Relaxed structures from a DFT study of the etch step (*Si)2(*SiH)Si(OH) + HBr(g) → (*Si)2(*SiH)SiBr + H2O(g) (HBr replacing OH) on Si(100)-(2×1), with one OH and one H on each dimer, and every OH on the same side of the row

They can include metastable forms and reference structures, such as a clean host or a free molecule. Learned potentials proposed many of the starting structures, and made any amorphous part.

A slab (BrH25O4Si56), relaxed in r2SCAN+rVV10 with the first 32 atoms held:
86
Lattice="10.8715 0 0 0 10.8715 0 0 0 27.5" pbc="T T F"
H 0.806 0.806 6.005
H 6.239 0.804 6
H 1.912 1.912 6.005
H 7.35 1.914 6
H 3.524 3.524 6.005
H 8.957 3.522 6
H 4.63 4.63 6.005
H 10.068 4.632 6
H 0.804 6.239 6
H 6.242 6.242 6.005
H 7.348 7.348 6.005
H 1.914 7.35 6
H 3.522 8.957 6
H 8.959 8.959 6.005
H 4.632 10.068 6
H 10.066 10.066 6.005
Si 0 0 6.928
Si 5.436 0 6.928
Si 2.718 2.718 6.928
Si 8.154 2.718 6.928
Si 0 5.436 6.928
Si 5.436 5.436 6.928
Si 2.718 8.154 6.928
Si 8.154 8.154 6.928
Si 4.077 1.359 8.287
Si 9.513 1.359 8.287
Si 1.359 4.077 8.287
Si 6.795 4.077 8.287
Si 4.077 6.795 8.287
Si 9.513 6.795 8.287
Si 1.359 9.513 8.287
Si 6.795 9.513 8.287
Si 8.129 0.022 9.643
Si 5.451 2.694 9.646
Si 10.85 2.742 9.643
Si 8.177 5.42 9.644
Si 2.695 5.456 9.644
Si 0.019 8.125 9.641
Si 5.414 8.178 9.644
Si 2.746 10.852 9.642
Si 1.368 1.365 10.916
Si 4.067 4.072 10.929
Si 6.8 6.806 10.926
Si 9.505 9.503 10.915
Si 6.788 1.355 11.079
Si 9.515 4.083 11.077
Si 1.356 6.788 11.079
Si 4.083 9.518 11.082
Si 5.454 5.42 12.226
Si 0.024 10.845 12.204
Si 2.711 2.716 12.267
Si 8.151 8.163 12.264
Si 8.154 2.717 12.458
Si 0.003 5.431 12.49
Si 2.72 8.151 12.462
Si 5.442 10.869 12.498
Si 9.595 1.266 13.648
Si 4.004 1.423 13.745
Si 6.736 4.141 13.725
Si 4.169 6.731 13.688
Si 9.445 6.866 13.734
Si 1.297 9.575 13.715
Si 1.404 3.991 13.773
Si 6.87 9.453 13.776
Si 2.213 0.486 14.95
Si 3.259 4.931 14.895
Si 7.655 5.932 14.944
Si 10.373 8.665 14.936
Si 0.459 2.154 14.954
Si 4.95 3.213 14.95
Si 5.939 7.643 14.965
Si 8.682 10.408 14.96
H 2.57 0.09 16.343
H 8.02 5.554 16.343
H 10.768 8.29 16.331
H 5.308 2.884 16.36
O 8.303 0.07 16.477
O 10.672 2.399 16.46
O 2.95 5.391 16.516
O 5.497 8.114 16.49
H 2.267 6.062 16.632
H 8.871 0.78 16.804
H 5.144 7.433 17.069
H 0.435 2.602 17.167
H 2.691 4.207 17.533
Br 2.434 3.03 18.411

A slab (BrH23O3Si56), relaxed in r2SCAN+rVV10 with the first 32 atoms held:
83
Lattice="10.8715 0 0 0 10.8715 0 0 0 27.5" pbc="T T F"
H 0.806 0.806 6.005
H 6.239 0.804 6
H 1.912 1.912 6.005
H 7.35 1.914 6
H 3.524 3.524 6.005
H 8.957 3.522 6
H 4.63 4.63 6.005
H 10.068 4.632 6
H 0.804 6.239 6
H 6.242 6.242 6.005
H 7.348 7.348 6.005
H 1.914 7.35 6
H 3.522 8.957 6
H 8.959 8.959 6.005
H 4.632 10.068 6
H 10.066 10.066 6.005
Si 0 0 6.928
Si 5.436 0 6.928
Si 2.718 2.718 6.928
Si 8.154 2.718 6.928
Si 0 5.436 6.928
Si 5.436 5.436 6.928
Si 2.718 8.154 6.928
Si 8.154 8.154 6.928
Si 4.077 1.359 8.287
Si 9.513 1.359 8.287
Si 1.359 4.077 8.287
Si 6.795 4.077 8.287
Si 4.077 6.795 8.287
Si 9.513 6.795 8.287
Si 1.359 9.513 8.287
Si 6.795 9.513 8.287
Si 8.131 0.023 9.644
Si 5.458 2.7 9.644
Si 10.848 2.741 9.643
Si 8.173 5.413 9.643
Si 2.695 5.459 9.644
Si 0.024 8.133 9.642
Si 5.413 8.176 9.644
Si 2.74 10.845 9.641
Si 1.353 1.35 10.915
Si 4.078 4.083 10.925
Si 6.791 6.792 10.923
Si 9.515 9.514 10.919
Si 6.795 1.364 11.079
Si 9.509 4.077 11.079
Si 1.362 6.798 11.08
Si 4.075 9.51 11.082
Si 2.729 2.696 12.224
Si 8.171 8.137 12.231
Si 0.004 10.863 12.247
Si 5.437 5.438 12.257
Si 8.155 2.718 12.482
Si 0 5.438 12.47
Si 2.719 8.152 12.489
Si 5.44 10.87 12.471
Si 9.582 1.285 13.73
Si 4.008 1.418 13.726
Si 1.422 3.983 13.686
Si 6.732 4.152 13.737
Si 9.449 6.86 13.734
Si 6.872 9.429 13.693
Si 1.291 9.582 13.737
Si 4.155 6.74 13.756
Si 2.216 0.504 14.947
Si 4.94 3.208 14.941
Si 3.22 4.896 14.887
Si 10.369 8.658 14.946
Si 8.64 10.356 14.937
Si 0.499 2.214 14.95
Si 7.656 5.943 14.954
Si 5.953 7.67 14.97
H 2.588 0.139 16.347
H 8.033 5.567 16.35
H 10.728 8.295 16.349
H 5.273 2.865 16.355
O 10.856 2.628 16.474
O 5.495 8.142 16.489
O 8.069 10.716 16.46
H 0.538 3.262 16.944
H 6.067 8.79 16.914
H 8.606 0.44 16.992
Br 2.506 5.362 16.995

A slab (BrH23O3Si56), relaxed in r2SCAN+rVV10 with the first 32 atoms held:
83
Lattice="10.8715 0 0 0 10.8715 0 0 0 27.5" pbc="T T F"
H 0.806 0.806 6.005
H 6.239 0.804 6
H 1.912 1.912 6.005
H 7.35 1.914 6
H 3.524 3.524 6.005
H 8.957 3.522 6
H 4.63 4.63 6.005
H 10.068 4.632 6
H 0.804 6.239 6
H 6.242 6.242 6.005
H 7.348 7.348 6.005
H 1.914 7.35 6
H 3.522 8.957 6
H 8.959 8.959 6.005
H 4.632 10.068 6
H 10.066 10.066 6.005
Si 0 0 6.928
Si 5.436 0 6.928
Si 2.718 2.718 6.928
Si 8.154 2.718 6.928
Si 0 5.436 6.928
Si 5.436 5.436 6.928
Si 2.718 8.154 6.928
Si 8.154 8.154 6.928
Si 4.077 1.359 8.287
Si 9.513 1.359 8.287
Si 1.359 4.077 8.287
Si 6.795 4.077 8.287
Si 4.077 6.795 8.287
Si 9.513 6.795 8.287
Si 1.359 9.513 8.287
Si 6.795 9.513 8.287
Si 8.13 0.024 9.644
Si 5.452 2.701 9.645
Si 10.849 2.74 9.643
Si 8.177 5.413 9.642
Si 2.695 5.459 9.645
Si 0.024 8.129 9.641
Si 5.413 8.177 9.643
Si 2.741 10.849 9.642
Si 1.359 1.358 10.918
Si 4.073 4.081 10.931
Si 6.796 6.795 10.919
Si 9.515 9.51 10.914
Si 6.79 1.363 11.077
Si 9.512 4.076 11.08
Si 1.36 6.794 11.083
Si 4.077 9.513 11.08
Si 2.717 2.709 12.246
Si 5.445 5.436 12.246
Si 8.167 8.144 12.234
Si 0.01 10.857 12.233
Si 5.436 0.003 12.476
Si 8.151 2.718 12.476
Si 0.004 5.43 12.481
Si 2.724 8.15 12.48
Si 9.585 1.28 13.704
Si 4.004 1.425 13.736
Si 1.42 3.992 13.734
Si 6.729 4.15 13.735
Si 4.162 6.734 13.733
Si 9.442 6.852 13.728
Si 6.874 9.441 13.706
Si 1.302 9.583 13.727
Si 4.936 3.217 14.948
Si 3.23 4.923 14.915
Si 10.382 8.643 14.924
Si 8.678 10.349 14.93
Si 2.209 0.505 14.953
Si 0.481 2.206 14.961
Si 7.648 5.944 14.953
Si 5.946 7.672 14.962
H 2.579 0.125 16.35
H 8.028 5.575 16.35
H 10.723 8.303 16.341
H 5.287 2.867 16.355
O 0.014 2.654 16.487
O 5.496 8.136 16.488
O 8.264 10.771 16.5
H 10.089 2.232 16.823
H 5.913 8.934 16.825
Br 2.637 5.517 17
H 8.73 10.29 17.189

A slab (BrH23O3Si56), relaxed in r2SCAN+rVV10 with the first 32 atoms held:
83
Lattice="10.8715 0 0 0 10.8715 0 0 0 27.5" pbc="T T F"
H 0.806 0.806 6.006
H 6.239 0.804 6
H 1.912 1.912 6.006
H 7.35 1.914 6
H 3.524 3.524 6.006
H 8.957 3.522 6
H 4.63 4.63 6.006
H 10.068 4.632 6
H 0.804 6.239 6
H 6.242 6.242 6.006
H 7.348 7.348 6.006
H 1.914 7.35 6
H 3.522 8.957 6
H 8.959 8.959 6.006
H 4.632 10.068 6
H 10.066 10.066 6.006
Si 0 0 6.928
Si 5.436 0 6.928
Si 2.718 2.718 6.928
Si 8.154 2.718 6.928
Si 0 5.436 6.928
Si 5.436 5.436 6.928
Si 2.718 8.154 6.928
Si 8.154 8.154 6.928
Si 4.077 1.359 8.287
Si 9.513 1.359 8.287
Si 1.359 4.077 8.287
Si 6.795 4.077 8.287
Si 4.077 6.795 8.287
Si 9.513 6.795 8.287
Si 1.359 9.513 8.287
Si 6.795 9.513 8.287
Si 8.131 0.024 9.644
Si 5.458 2.701 9.644
Si 10.848 2.741 9.644
Si 8.173 5.413 9.643
Si 2.696 5.46 9.645
Si 0.025 8.134 9.643
Si 5.413 8.176 9.644
Si 2.739 10.846 9.642
Si 1.353 1.351 10.917
Si 4.078 4.083 10.926
Si 6.791 6.792 10.922
Si 9.516 9.515 10.92
Si 6.796 1.365 11.079
Si 9.51 4.077 11.08
Si 1.362 6.798 11.081
Si 4.075 9.51 11.082
Si 2.729 2.696 12.224
Si 8.172 8.136 12.228
Si 0.003 10.865 12.249
Si 5.437 5.438 12.258
Si 5.44 -0.001 12.469
Si 8.155 2.719 12.484
Si 0 5.438 12.471
Si 2.719 8.153 12.489
Si 9.581 1.285 13.735
Si 4.008 1.418 13.726
Si 1.423 3.983 13.686
Si 6.732 4.152 13.738
Si 9.449 6.859 13.734
Si 6.873 9.429 13.688
Si 1.291 9.582 13.738
Si 4.156 6.741 13.756
Si 2.217 0.504 14.948
Si 4.94 3.208 14.941
Si 3.221 4.897 14.887
Si 10.368 8.657 14.945
Si 8.638 10.352 14.937
Si 0.501 2.215 14.952
Si 7.655 5.945 14.954
Si 5.955 7.674 14.969
H 2.589 0.14 16.347
H 10.725 8.294 16.349
H 5.273 2.864 16.354
H 8.032 5.573 16.351
O 10.864 2.631 16.477
O 5.506 8.154 16.488
O 8.055 10.698 16.459
H 0.544 3.272 16.941
H 6.059 8.83 16.893
H 8.605 0.386 17.016
Br 2.51 5.364 16.995

A slab (BrH23O3Si56), relaxed in r2SCAN+rVV10 with the first 32 atoms held:
83
Lattice="10.8715 0 0 0 10.8715 0 0 0 27.5" pbc="T T F"
H 0.806 0.806 6.005
H 6.239 0.804 6
H 1.912 1.912 6.005
H 7.35 1.914 6
H 3.524 3.524 6.005
H 8.957 3.522 6
H 4.63 4.63 6.005
H 10.068 4.632 6
H 0.804 6.239 6
H 6.242 6.242 6.005
H 7.348 7.348 6.005
H 1.914 7.35 6
H 3.522 8.957 6
H 8.959 8.959 6.005
H 4.632 10.068 6
H 10.066 10.066 6.005
Si 0 0 6.928
Si 5.436 0 6.928
Si 2.718 2.718 6.928
Si 8.154 2.718 6.928
Si 0 5.436 6.928
Si 5.436 5.436 6.928
Si 2.718 8.154 6.928
Si 8.154 8.154 6.928
Si 4.077 1.359 8.287
Si 9.513 1.359 8.287
Si 1.359 4.077 8.287
Si 6.795 4.077 8.287
Si 4.077 6.795 8.287
Si 9.513 6.795 8.287
Si 1.359 9.513 8.287
Si 6.795 9.513 8.287
Si 8.131 0.024 9.644
Si 5.458 2.701 9.645
Si 10.848 2.74 9.644
Si 8.173 5.411 9.642
Si 2.696 5.459 9.645
Si 0.025 8.134 9.642
Si 5.412 8.176 9.644
Si 2.738 10.845 9.642
Si 1.352 1.35 10.917
Si 4.079 4.084 10.927
Si 6.791 6.791 10.921
Si 9.517 9.515 10.919
Si 6.796 1.365 11.078
Si 9.51 4.076 11.08
Si 1.362 6.798 11.081
Si 4.074 9.51 11.081
Si 2.73 2.696 12.224
Si 8.175 8.133 12.224
Si 5.436 5.44 12.26
Si 0.001 10.866 12.252
Si 5.439 -0.001 12.467
Si 8.155 2.718 12.485
Si 0.001 5.438 12.471
Si 2.719 8.153 12.491
Si 9.579 1.286 13.741
Si 4.008 1.417 13.726
Si 1.423 3.982 13.685
Si 6.732 4.153 13.738
Si 9.449 6.859 13.733
Si 6.874 9.427 13.679
Si 1.29 9.582 13.738
Si 4.156 6.743 13.76
Si 2.216 0.504 14.948
Si 4.94 3.207 14.941
Si 3.221 4.896 14.887
Si 10.367 8.656 14.945
Si 8.633 10.348 14.935
Si 0.502 2.216 14.954
Si 7.656 5.945 14.954
Si 5.959 7.678 14.969
H 2.59 0.14 16.348
H 10.724 8.292 16.349
H 5.273 2.862 16.354
H 8.034 5.574 16.35
O 10.87 2.637 16.479
O 5.529 8.172 16.489
O 8.035 10.681 16.455
H 0.551 3.283 16.937
H 6.074 8.872 16.864
H 8.581 0.357 17.027
Br 2.509 5.362 16.996
